Relaxed structures: In0.75Ga0.25As/In0.3125Al0.6875As0.9375P0.0625 on In0.25Al0.75As(001)

Each layer is strained to the substrate's lattice, and an alloy is one quasirandom cell.

Bulk In0.3125Al0.6875As0.9375P0.0625, strained in its (001) plane (11 Al, 15 As, 5 In and 1 P atoms), relaxed in r2SCAN+rVV10:
32
Lattice="8.1614 0 0 0 8.1614 0 0 0 11.578" pbc="T T T"
In 4.09 0.038 0.724
In 8.15 0.027 0.73
In 4.088 4.045 0.73
Al 8.154 4.053 0.733
As 1.946 3.977 2.203
As 2.046 0.097 2.295
As 6.211 4.089 2.274
As 6.114 8.15 2.365
Al 2.03 2.06 3.696
Al 6.132 2.057 3.691
In 2.065 6.097 3.73
Al 6.09 6.102 3.736
As 0.012 2.042 5.091
As 4.071 2.056 5.075
P 4.176 6.111 5.177
As 8.063 6.119 5.197
Al 0.004 0.028 6.512
Al 0.004 4.053 6.512
Al 4.082 4.1 6.476
Al 4.082 8.148 6.477
As 6.116 3.979 7.836
As 6.125 0.1 7.858
As 2.049 4.09 7.898
As 2.037 8.154 7.919
Al 2.028 2.055 9.314
Al 6.132 2.055 9.32
Al 2.02 6.107 9.332
In 6.144 6.108 9.333
As 4.09 2.043 10.65
As 8.149 2.138 10.742
As 3.983 6.122 10.765
As 0.099 6.023 10.856

A superlattice of the two layers (15 Al, 46 As, 5 Ga, 28 In and 2 P atoms), relaxed in r2SCAN:
96
Lattice="8.1614 0 0 0 8.1614 0 0 0 35.9456" pbc="T T T"
Ga 4.113 4.112 0.733
In 4.107 8.131 0.682
In 8.15 0.017 0.835
In 8.154 4.067 0.855
As 2.192 4.107 2.252
As 5.989 4.075 2.286
As 2.102 8.14 2.327
As 6.071 0.008 2.359
In 2.136 2.061 3.865
In 6.036 2.06 3.914
In 2.126 6.104 3.937
In 6.054 6.103 3.906
As 0.015 2.053 5.352
As 8.152 6.115 5.411
As 4.073 2.044 5.611
As 4.112 6.123 5.645
Ga 4.096 0.021 7.005
In 8.136 0.028 6.972
Ga 4.097 4.066 7.002
In 8.137 4.059 6.974
As 2.137 0.003 8.428
As 2.132 4.08 8.412
As 6.013 0.1 8.519
As 6.022 3.99 8.502
In 2.094 2.051 10.012
Ga 6.046 2.058 10.004
In 2.111 6.112 10.006
In 6.055 6.116 10.007
As 8.054 2.039 11.394
As 0.005 6.132 11.49
As 4.169 2.118 11.594
As 4.08 6.043 11.693
In 8.14 0.03 13.045
In 8.145 4.059 13.028
Ga 4.095 4.058 13.096
In 4.092 0.025 13.162
As 2.113 4.048 14.534
As 6.045 4.084 14.555
As 1.989 0.023 14.683
As 6.165 8.155 14.707
In 2.013 2.086 16.247
In 6.141 2.089 16.207
In 2.02 6.07 16.191
In 6.135 6.069 16.23
As 4.098 2.047 17.768
As 4.07 6.114 17.775
As 8.133 2.167 17.87
As 0.004 5.989 17.859
In 4.11 0.008 19.342
In 8.128 8.155 19.317
In 4.105 4.072 19.361
Al 8.131 4.081 19.377
As 1.947 3.999 20.805
As 2.036 0.078 20.872
As 6.206 4.098 20.92
As 6.121 8.142 20.988
Al 2.029 2.054 22.264
Al 6.132 2.052 22.3
In 2.063 6.103 22.339
Al 6.089 6.107 22.361
As 0.021 2.04 23.673
As 4.061 2.052 23.656
P 4.171 6.113 23.781
As 8.066 6.12 23.801
Al 0.008 0.032 25.092
Al 0.008 4.048 25.092
Al 4.078 4.094 25.057
Al 4.078 8.15 25.058
As 6.125 0.102 26.42
As 6.117 3.975 26.405
As 2.047 4.087 26.473
As 2.037 8.154 26.488
Al 2.027 2.049 27.873
Al 6.133 2.048 27.878
Al 2.021 6.111 27.891
In 6.147 6.111 27.89
As 4.089 2.037 29.191
As 8.151 2.121 29.29
As 3.982 6.126 29.312
As 0.103 6.037 29.411
In 4.088 0.042 30.844
In 4.087 4.04 30.835
Al 8.159 4.047 30.825
In 8.157 0.03 30.884
As 1.941 3.96 32.29
As 6.222 4.08 32.345
As 2.065 0.104 32.441
As 6.097 8.149 32.494
Al 2.039 2.083 33.824
Al 6.132 2.078 33.784
In 2.078 6.065 33.817
Al 6.087 6.069 33.815
As 8.159 2.05 35.162
As 4.095 2.164 35.174
P 4.188 5.993 35.237
As 8.06 6.113 35.228
